Relaxed structures from a DFT study of Ce in place of Hf at the 180° domain wall on (100) in polar orthorhombic (Pca21) HfO2

They can include metastable forms and reference structures, such as a clean host or a free molecule. Learned potentials proposed many of the starting structures, and made any amorphous part.

The defect with the wall at one place (CeHf63O128), relaxed in r2SCAN+rVV10:
192
Lattice="5.0433 5.0175 0 -5.0433 5.0175 0 0.0001 -0.3324 41.897" pbc="T T T"
O -1.281 3.88 0.118
O 3.762 3.88 0.118
O -3.84 6.074 0.49
O 1.203 6.074 0.49
Hf -0.196 2.422 1.144
Hf -0.196 7.44 1.144
Hf -2.678 4.748 1.473
Hf 2.365 4.748 1.473
O -1.019 5.837 2.095
O 4.025 5.837 2.095
O 1.086 3.397 2.495
O 1.086 8.415 2.495
O -1.438 3.418 2.724
O -1.438 8.435 2.724
O -3.461 5.784 3.194
O 1.582 5.784 3.194
Hf -0.191 4.79 3.758
Hf -0.191 9.807 3.758
Hf 2.343 2.425 4.089
Hf 2.343 7.443 4.089
O -0.896 1.451 4.65
O -0.896 6.468 4.65
O 1.089 3.81 5.126
O 1.089 8.827 5.126
O -1.436 3.815 5.324
O 3.607 3.815 5.324
O -3.406 6.476 5.839
O 1.637 6.476 5.839
Hf -0.174 2.461 6.374
Hf -0.174 7.479 6.374
Hf -2.689 4.791 6.706
Hf 2.354 4.791 6.706
O -0.87 5.781 7.237
O 4.173 5.781 7.237
O 1.097 3.433 7.756
O 1.097 8.451 7.756
O -1.423 3.431 7.933
O -1.423 8.449 7.933
O -3.38 5.788 8.461
O 1.663 5.788 8.461
Hf -0.166 4.81 8.984
Hf 4.878 4.81 8.984
Hf 2.358 2.471 9.322
Hf 2.359 7.489 9.322
O -0.851 1.498 9.844
O -0.852 6.515 9.844
O -3.938 3.851 10.372
O 1.105 3.851 10.372
O -1.419 3.851 10.542
O 3.624 3.851 10.542
O -3.373 6.521 11.077
O 1.67 6.521 11.077
Hf -0.156 2.492 11.597
Hf -0.156 7.509 11.596
Hf -2.676 4.822 11.934
Hf 2.367 4.823 11.934
O -0.848 0.792 12.454
O -0.847 5.809 12.453
O 1.109 3.461 12.986
O 1.109 8.478 12.986
O -1.409 3.463 13.158
O -1.409 8.48 13.155
O -3.364 5.816 13.687
O 1.679 5.816 13.686
Hf -0.152 4.841 14.21
Hf 4.893 4.837 14.209
Hf 2.372 2.502 14.544
Hf 2.369 7.52 14.547
O -0.842 1.522 15.072
O -0.844 6.542 15.069
O -3.925 3.883 15.596
O 1.117 3.88 15.595
O -1.406 3.874 15.776
O 3.639 3.878 15.773
O 1.669 1.53 16.291
O 1.674 6.547 16.29
Hf -0.143 2.517 16.82
Hf -0.141 7.539 16.83
Hf -2.668 4.861 17.161
Hf 2.374 4.852 17.155
O -0.869 0.839 17.702
O -0.85 5.848 17.683
O 1.119 3.496 18.204
O 1.123 8.518 18.206
O -1.387 3.511 18.404
O 3.643 3.487 18.403
O -3.396 5.872 18.88
O 1.65 5.868 18.87
Hf -0.133 4.869 19.439
Hf 4.896 4.88 19.448
Hf -2.632 2.523 19.761
Hf 2.341 2.534 19.776
O -0.828 1.563 20.335
O -0.977 6.474 20.327
O -3.882 3.906 20.798
O 1.096 3.886 20.83
O 3.615 3.972 21
O -1.399 3.903 21.1
O 1.672 6.443 21.366
O 1.573 1.505 21.485
Hf -0.115 2.552 22.124
Ce -0.07 7.471 22.164
Hf -2.689 4.904 22.408
Hf 2.398 4.862 22.415
O -1.338 1.255 23.087
O -1.381 6.195 23.239
O 1.244 3.512 23.462
O -3.74 3.573 23.544
O -1.231 3.682 23.706
O 3.745 3.724 23.762
O 1.226 6.009 23.981
O 1.188 0.996 24.051
Hf -2.359 2.292 24.733
Hf -2.423 7.302 24.769
Hf 0.098 4.654 25.033
Hf 0.118 9.657 25.074
O -1.577 5.698 25.707
O 3.473 5.703 25.678
O 1.368 3.304 26.084
O 1.387 8.29 26.097
O -1.13 3.297 26.314
O -1.141 8.315 26.341
O -4.145 5.678 26.777
O 0.894 5.684 26.752
Hf -2.373 4.659 27.359
Hf 2.659 4.674 27.353
Hf 0.132 2.315 27.683
Hf 0.133 7.328 27.683
O 3.378 6.35 28.238
O -1.663 6.34 28.251
O -3.657 3.69 28.727
O 1.388 3.691 28.717
O -1.126 3.692 28.923
O 3.913 3.696 28.928
O 0.847 1.338 29.429
O 0.856 6.347 29.424
Hf -2.383 2.337 29.971
Hf -2.383 7.354 29.968
Hf -4.907 4.669 30.302
Hf 0.136 4.67 30.303
O -1.675 5.664 30.836
O 3.366 5.664 30.833
O 1.397 3.315 31.349
O 1.397 8.329 31.351
O -1.125 3.312 31.534
O -1.125 8.33 31.536
O 0.841 0.652 32.051
O 0.84 5.67 32.05
Hf -2.377 4.691 32.582
Hf 2.666 4.691 32.581
Hf 0.146 2.35 32.917
Hf 0.146 7.368 32.918
O -1.678 6.388 33.445
O 3.366 6.388 33.444
O -3.641 3.728 33.965
O 1.403 3.728 33.964
O -1.117 3.727 34.148
O 3.926 3.727 34.148
O 0.853 1.378 34.663
O 0.854 6.395 34.662
Hf -2.373 2.369 35.197
Hf -2.373 7.387 35.198
Hf -4.889 4.7 35.529
Hf 0.154 4.7 35.529
O -1.655 5.703 36.064
O 3.388 5.703 36.064
O -3.627 3.346 36.577
O 1.416 3.347 36.577
O -1.109 3.352 36.777
O -1.11 8.369 36.777
O 0.878 0.694 37.251
O 0.877 5.711 37.251
Hf -2.363 4.736 37.814
Hf 2.68 4.736 37.814
Hf 0.171 2.371 38.145
Hf 0.171 7.388 38.145
O -1.601 1.377 38.708
O -1.601 6.394 38.708
O -3.625 3.743 39.178
O 1.418 3.743 39.177
O -1.106 3.764 39.407
O 3.937 3.764 39.407
O 0.999 1.323 39.806
O 0.999 6.34 39.806
Hf -2.385 2.413 40.43
Hf 2.658 2.413 40.43
Hf -4.867 4.739 40.76
Hf 0.176 4.739 40.76
O -1.222 1.087 41.412
O -1.222 6.104 41.412
O 1.261 3.281 41.784
O 1.261 8.299 41.784

The defect with the wall at one place (CeHf63O128), relaxed in r2SCAN+rVV10:
192
Lattice="5.0433 5.0175 0 -5.0433 5.0175 0 0.0001 -0.3324 41.897" pbc="T T T"
O -1.274 3.875 0.119
O 3.769 3.875 0.119
O -3.834 6.061 0.505
O 1.209 6.061 0.505
Hf -0.209 2.392 1.144
Hf -0.209 7.41 1.144
Hf -2.688 4.707 1.481
Hf 2.355 4.707 1.481
O -1.022 5.794 2.096
O 4.021 5.794 2.096
O 1.08 3.339 2.499
O 1.08 8.357 2.499
O -1.451 3.365 2.723
O -1.451 8.383 2.723
O -3.471 5.716 3.204
O 1.572 5.716 3.204
Hf -0.199 4.718 3.761
Hf -0.199 9.735 3.761
Hf 2.334 2.356 4.093
Hf 2.334 7.374 4.093
O -0.912 1.37 4.651
O -0.912 6.387 4.651
O 1.072 3.721 5.131
O 1.072 8.738 5.131
O -1.448 3.726 5.325
O 3.596 3.726 5.325
O -3.415 6.382 5.84
O 1.628 6.382 5.84
Hf -0.192 2.353 6.377
Hf -0.192 7.37 6.377
Hf -2.709 4.688 6.708
Hf 2.334 4.688 6.708
O -0.882 5.664 7.238
O 4.161 5.665 7.238
O 1.081 3.311 7.758
O 1.081 8.328 7.757
O -1.445 3.308 7.931
O -1.445 8.326 7.931
O -3.403 5.658 8.463
O 1.641 5.658 8.463
Hf -0.183 4.668 8.985
Hf -0.183 9.685 8.985
Hf 2.34 2.336 9.323
Hf 2.34 7.353 9.323
O -0.876 1.35 9.841
O -0.876 6.367 9.841
O 1.079 3.695 10.375
O 1.079 8.712 10.375
O -1.439 3.696 10.541
O 3.604 3.696 10.541
O -3.39 6.359 11.077
O 1.653 6.359 11.076
Hf -0.183 2.315 11.596
Hf -0.183 7.333 11.595
Hf -2.703 4.652 11.934
Hf 2.34 4.652 11.934
O -0.866 5.623 12.45
O 4.177 5.624 12.451
O 1.085 3.27 12.987
O 1.085 8.287 12.986
O -1.439 8.288 13.148
O -1.44 3.271 13.15
O -3.391 5.616 13.689
O 1.652 5.616 13.69
Hf -0.178 4.63 14.207
Hf -0.176 9.644 14.206
Hf 2.347 2.301 14.542
Hf 2.344 7.318 14.545
O -0.867 1.311 15.059
O -0.869 6.332 15.058
O 1.084 3.658 15.6
O 1.085 8.677 15.598
O -1.435 3.654 15.763
O 3.609 3.659 15.762
O -3.388 6.323 16.294
O 1.662 6.322 16.297
Hf -0.176 2.272 16.81
Hf -0.175 7.294 16.821
Hf -2.698 4.623 17.157
Hf 2.343 4.614 17.155
O -0.851 5.577 17.661
O 4.167 5.59 17.678
O 1.09 3.23 18.21
O 1.094 8.253 18.206
O -1.425 3.238 18.372
O -1.436 8.237 18.37
O -3.393 5.588 18.899
O 1.646 5.583 18.907
Hf -0.168 4.569 19.426
Hf -0.175 9.606 19.431
Hf 2.321 2.277 19.77
Hf 2.388 7.279 19.753
O -0.793 1.307 20.274
O -0.933 6.23 20.264
O 1.115 8.648 20.803
O 1.063 3.626 20.85
O 3.571 3.672 20.957
O -1.441 3.607 21.052
O 1.807 6.246 21.466
O -3.379 6.297 21.534
Hf -0.187 2.224 22.087
Ce -0.136 7.148 22.14
Hf -2.756 4.589 22.402
Hf 2.365 4.555 22.422
O 4.138 5.539 22.958
O -1.043 5.462 23.063
O 1.071 3.236 23.46
O 1.113 8.319 23.536
O -1.435 3.101 23.707
O -1.482 8.276 23.777
O 1.381 5.714 24.013
O -3.578 5.69 24.091
Hf -0.187 4.484 24.732
Hf -0.152 9.604 24.756
Hf 2.318 2.215 25.072
Hf 2.285 7.232 25.062
O -1.342 5.848 25.711
O 3.655 5.852 25.688
O -3.809 3.677 26.106
O 1.237 3.673 26.086
O -1.269 3.391 26.326
O -1.258 8.429 26.354
O 1.263 1.194 26.689
O 1.275 6.219 26.69
Hf -2.352 4.861 27.348
Hf 2.687 4.862 27.355
Hf 0.137 2.539 27.689
Hf 0.134 7.557 27.685
O -1.521 1.443 28.293
O -1.533 6.463 28.298
O -3.625 3.884 28.71
O 1.417 3.882 28.704
O -1.102 3.863 28.934
O 3.94 3.861 28.948
O 0.922 1.496 29.402
O 0.927 6.509 29.401
Hf -2.343 2.486 29.968
Hf 2.701 2.484 29.971
Hf -4.873 4.848 30.301
Hf 0.17 4.849 30.301
O -1.629 5.827 30.86
O 3.412 5.828 30.859
O -3.615 3.464 31.337
O 1.427 3.466 31.335
O -1.09 3.461 31.537
O -1.089 8.479 31.542
O 0.889 0.799 32.045
O 0.886 5.816 32.045
Hf -2.347 4.813 32.587
Hf 2.696 4.814 32.586
Hf 0.171 2.481 32.917
Hf 0.171 7.499 32.918
O -1.638 1.485 33.452
O -1.639 6.502 33.453
O -3.612 3.837 33.964
O 1.431 3.836 33.963
O -1.094 3.836 34.153
O 3.949 3.836 34.155
O 0.879 1.478 34.661
O 0.88 6.495 34.662
Hf -2.344 2.459 35.202
Hf 2.699 2.458 35.201
Hf -4.862 4.796 35.531
Hf 0.181 4.796 35.531
O -1.634 5.786 36.07
O 3.409 5.787 36.07
O -3.607 3.424 36.577
O 1.436 3.424 36.577
O -1.083 3.428 36.778
O -1.083 8.446 36.779
O 0.905 0.764 37.254
O 0.904 5.781 37.254
Hf -2.344 4.792 37.818
Hf 2.699 4.792 37.818
Hf 0.188 2.43 38.148
Hf 0.188 7.447 38.148
O -1.58 1.431 38.705
O -1.58 6.449 38.705
O -3.602 3.782 39.183
O 1.441 3.782 39.183
O -1.09 3.809 39.409
O 3.953 3.809 39.409
O 1.012 1.353 39.81
O 1.013 6.371 39.81
Hf -2.365 2.441 40.429
Hf 2.678 2.441 40.429
Hf -4.844 4.756 40.766
Hf 0.199 4.756 40.766
O -1.218 1.087 41.402
O -1.218 6.105 41.402
O 1.264 3.273 41.788
O 1.264 8.291 41.788

The defect with the wall at one place (CeHf63O128), relaxed in r2SCAN+rVV10:
192
Lattice="5.0433 5.0175 0 -5.0433 5.0175 0 0.0001 -0.3324 41.897" pbc="T T T"
O -1.279 3.881 0.121
O 3.764 3.881 0.121
O -3.838 6.078 0.491
O 1.205 6.077 0.491
Hf -0.194 2.425 1.147
Hf -0.194 7.442 1.147
Hf -2.678 4.751 1.475
Hf 2.365 4.751 1.475
O -1.021 5.843 2.096
O 4.022 5.843 2.096
O 1.083 3.404 2.496
O 1.083 8.421 2.496
O -1.441 3.424 2.726
O -1.441 8.441 2.726
O -3.465 5.791 3.194
O 1.578 5.791 3.194
Hf -0.197 4.799 3.76
Hf 4.846 4.799 3.76
Hf 2.336 2.435 4.091
Hf 2.336 7.452 4.091
O -0.903 1.46 4.65
O -0.903 6.478 4.65
O 1.081 3.82 5.127
O 1.081 8.837 5.127
O -1.446 3.826 5.324
O 3.598 3.826 5.324
O -3.416 6.487 5.839
O 1.627 6.487 5.839
Hf -0.185 2.473 6.375
Hf -0.185 7.491 6.375
Hf -2.701 4.802 6.707
Hf 2.342 4.802 6.707
O -0.884 5.794 7.236
O 4.16 5.794 7.236
O 1.082 3.447 7.757
O 1.082 8.465 7.757
O -1.438 3.445 7.932
O -1.438 8.462 7.932
O -3.394 5.803 8.461
O 1.649 5.803 8.461
Hf -0.183 4.827 8.984
Hf 4.861 4.827 8.984
Hf 2.341 2.488 9.322
Hf 2.341 7.505 9.322
O -0.868 1.516 9.842
O -0.868 6.533 9.841
O -3.958 3.869 10.373
O 1.085 3.869 10.373
O -1.44 3.87 10.539
O 3.604 3.87 10.539
O -3.392 6.541 11.077
O 1.651 6.541 11.077
Hf -0.178 2.512 11.596
Hf -0.177 7.529 11.594
Hf -2.698 4.841 11.934
Hf 2.345 4.841 11.934
O -0.868 0.809 12.449
O -0.868 5.827 12.448
O 1.084 3.482 12.988
O 1.084 8.499 12.988
O -1.434 8.499 13.148
O -1.434 3.481 13.15
O -3.383 5.835 13.688
O 1.66 5.835 13.689
Hf -0.179 4.864 14.207
Hf 4.866 4.86 14.206
Hf 2.346 2.528 14.543
Hf 2.343 7.545 14.546
O -0.859 1.554 15.06
O -0.861 6.574 15.059
O -3.955 3.908 15.599
O 1.088 3.908 15.6
O -1.437 3.904 15.758
O 3.607 3.909 15.759
O 1.654 1.563 16.297
O 1.661 6.58 16.301
Hf -0.173 2.545 16.809
Hf -0.172 7.566 16.822
Hf -2.694 4.886 17.156
Hf 2.347 4.876 17.157
O -0.875 0.848 17.674
O -0.85 5.851 17.655
O 1.086 3.517 18.216
O 1.091 8.54 18.212
O -1.423 3.521 18.366
O 3.609 3.505 18.368
O -3.38 5.882 18.902
O 1.659 5.873 18.913
Hf -0.172 4.879 19.424
Hf 4.867 4.902 19.427
Hf -2.656 2.563 19.753
Hf 2.321 2.578 19.774
O -0.913 6.562 20.25
O -0.776 1.631 20.268
O -3.922 3.966 20.807
O 1.069 3.958 20.858
O 3.569 4.01 20.945
O -1.441 3.939 21.023
O 1.817 6.597 21.491
O 1.685 1.626 21.563
Hf -0.186 2.589 22.08
Ce -0.146 7.527 22.13
Hf -2.737 4.913 22.406
Hf 2.362 4.892 22.422
O -0.86 0.876 22.942
O -0.973 5.79 22.995
O 1.058 3.576 23.482
O 1.1 8.665 23.55
O -1.455 3.498 23.678
O 3.548 3.652 23.765
O 1.507 6.008 24.072
O -3.444 5.971 24.153
Hf -0.214 4.905 24.732
Hf 4.864 4.993 24.75
Hf -2.75 2.589 25.062
Hf 2.312 2.591 25.072
O -0.986 1.599 25.633
O -0.955 6.61 25.604
O -3.977 3.96 26.11
O 1.071 3.961 26.094
O -1.455 3.987 26.326
O 3.599 3.978 26.361
O 1.458 1.528 26.724
O 1.481 6.54 26.712
Hf -0.17 7.642 27.349
Hf -0.179 2.639 27.356
Hf -2.742 4.957 27.684
Hf 2.318 4.956 27.684
O -1.333 1.31 28.335
O -1.344 6.326 28.323
O 1.227 3.499 28.703
O 1.228 8.512 28.707
O -1.273 3.771 28.941
O 3.773 3.764 28.955
O -3.754 5.959 29.312
O 1.289 5.965 29.31
Hf -2.354 2.31 29.968
Hf -2.354 7.325 29.968
Hf 0.134 4.635 30.295
Hf 0.131 9.649 30.297
O -1.519 5.732 30.915
O 3.522 5.732 30.918
O 1.415 3.289 31.314
O 1.415 8.306 31.317
O -1.104 3.312 31.551
O -1.104 8.329 31.557
O -4.115 5.679 32.012
O 0.927 5.678 32.011
Hf -2.345 4.687 32.583
Hf 2.698 4.687 32.584
Hf 0.168 2.318 32.911
Hf 0.168 7.336 32.912
O -1.627 6.356 33.478
O 3.416 6.357 33.478
O -3.62 3.704 33.944
O 1.422 3.703 33.944
O -1.095 3.707 34.157
O 3.948 3.707 34.159
O 0.893 1.349 34.649
O 0.894 6.366 34.649
Hf -2.352 2.359 35.203
Hf -2.353 7.376 35.203
Hf -4.873 4.689 35.527
Hf 0.17 4.689 35.527
O -1.627 5.699 36.077
O 3.416 5.699 36.077
O -3.615 3.341 36.57
O 1.429 3.341 36.57
O -1.097 3.345 36.783
O -1.097 8.362 36.783
O 0.898 0.691 37.248
O 0.898 5.709 37.247
Hf -2.349 4.73 37.818
Hf 2.694 4.73 37.818
Hf 0.182 2.362 38.146
Hf 0.182 7.38 38.146
O -1.588 1.369 38.715
O -1.588 6.387 38.715
O -3.618 3.736 39.175
O 1.425 3.736 39.175
O -1.098 3.759 39.411
O 3.945 3.759 39.411
O 1.01 1.316 39.806
O 1.01 6.334 39.806
Hf -2.379 2.412 40.433
Hf 2.664 2.412 40.433
Hf -4.863 4.739 40.761
Hf 0.18 4.739 40.761
O -1.217 1.087 41.413
O -1.217 6.104 41.413
O 1.264 3.283 41.783
O 1.264 8.3 41.783
